Relaxed surfaces of SnMgI4 (C2/m)

Miller indices refer to the conventional cell with roughly a = 14.1 Å, b = 4.3 Å, c = 7.5 Å, beta = 100.1°. A slab's termination, or an adsorbate's site, needn't be the most stable one. Unless it was free, the lattice is the bulk crystal's, which may come from another functional.

A (100) slab (8 I, 2 Mg and 2 Sn atoms), relaxed in r2SCAN+rVV10:
12
Lattice="4.2812 0 0 0 7.6508 0 0 0 24.8066" pbc="T T F"
I 0 4.846 7.16
I 2.141 1.356 7.268
Mg 0 2.506 8.951
Sn 2.141 6.331 8.951
I 2.141 3.656 10.635
I 0 0.166 10.743
I 2.141 6.165 14.064
I 0 2.676 14.171
Sn 0 0 15.855
Mg 2.141 3.825 15.855
I 0 4.975 17.539
I 2.141 1.486 17.647

A (201) slab (12 I, 3 Mg and 3 Sn atoms), relaxed in r2SCAN+rVV10 with the first 6 atoms held:
18
Lattice="4.2812 0 0 -2.1406 11.3195 0 0 0 27.1324" pbc="T T F"
I 2.141 6.35 11.826
Mg 0 8.288 12.459
I 2.141 10.226 13.093
I 0 2.987 14.279
Sn 2.141 5.257 14.793
I 0 7.526 15.306
I 0 1.234 7.186
Mg 2.14 3.143 8.147
I 0 5 8.137
I 0 9.06 9.61
Sn 2.14 11.307 10.122
I 2.14 2.241 10.823
I 2.14 0.325 16.659
Mg 0 2.37 17.19
I 2.141 4.304 17.762
I 2.141 8.558 18.671
Sn 0 10.565 19.46
I 0 1.647 19.945

A (310) slab (20 I, 5 Mg and 5 Sn atoms), relaxed in r2SCAN+rVV10 with the first 14 atoms held:
30
Lattice="7.6508 0 0 1.3196 9.4289 0 0 0 30.7932" pbc="T T F"
I 4.975 1.233 11.935
I 7.485 6.659 12.735
Sn 0 0 13.082
I 1.486 2.77 13.43
I 3.995 8.196 14.229
Mg 3.825 1.458 14.65
I 4.975 4.149 15.07
I 6.165 0.146 15.87
Sn 7.651 2.916 16.217
I 1.486 5.685 16.564
I 2.676 1.683 17.364
Mg 3.825 4.374 17.784
I 4.975 7.065 18.205
I 6.165 3.062 19.004
I 3.017 5.581 7.242
Mg 5.17 5.377 8.852
I 6.392 7.883 8.863
I 7.244 3.661 9.064
Sn 1.328 6.21 9.827
I 2.767 9.095 10.262
I 3.963 5.292 11.356
Mg 5.154 8.016 11.581
Sn 7.655 5.808 19.319
I 1.366 8.67 19.841
I 2.704 4.589 20.445
Mg 3.84 7.335 21.004
I 3.758 0.419 21.209
I 6.327 6.084 22.228
Sn 7.689 8.716 22.501
I 2.579 7.243 23.513

A (31-1) slab (20 I, 5 Mg and 5 Sn atoms), relaxed in r2SCAN+rVV10:
30
Lattice="8.7672 0 0 4.2875 8.5008 0 0 0 26.6913" pbc="T T F"
I 11.256 6.207 7.075
I 6.367 2.134 7.164
Sn 8.754 4.022 7.178
I 2.358 2.134 7.347
I 6.425 6.308 7.414
Mg 4.404 4.103 7.664
I 0.178 0.032 10.199
I 8.603 4.202 10.17
Sn 10.946 6.425 10.203
Mg 6.548 6.421 10.271
I 4.309 0.025 10.399
I 4.501 4.285 10.474
I 6.636 6.376 13.222
Sn 0 0 13.346
Mg 4.384 0 13.346
I 2.336 2.129 13.321
I 10.719 6.372 13.371
I 6.418 2.125 13.469
I 8.554 4.216 16.217
I 8.745 8.476 16.292
Mg 6.506 2.08 16.42
Sn 2.109 2.075 16.488
I 4.452 4.299 16.521
I 12.876 8.469 16.492
Mg 8.651 4.398 19.028
I 6.63 2.193 19.277
I 10.697 6.367 19.344
Sn 4.3 4.478 19.514
I 6.688 6.367 19.528
I 1.798 2.293 19.616

A (100) slab (12 I, 3 Mg and 3 Sn atoms), relaxed in r2SCAN+rVV10 with the first 6 atoms held:
18
Lattice="4.2812 0 0 0 7.6508 0 0 0 31.7105" pbc="T T F"
I 2.141 6.165 14.064
I 0 2.676 14.171
Sn 0 0 15.855
Mg 2.141 3.825 15.855
I 0 4.975 17.539
I 2.141 1.486 17.647
I 0 4.846 7.16
I 2.141 1.356 7.268
Mg 0 2.506 8.951
Sn 2.141 6.331 8.951
I 2.141 3.656 10.635
I 0 0.166 10.743
I 0 7.485 20.968
I 2.141 3.995 21.075
Sn 2.141 1.32 22.759
Mg 0 5.145 22.759
I 2.141 6.295 24.443
I 0 2.805 24.551
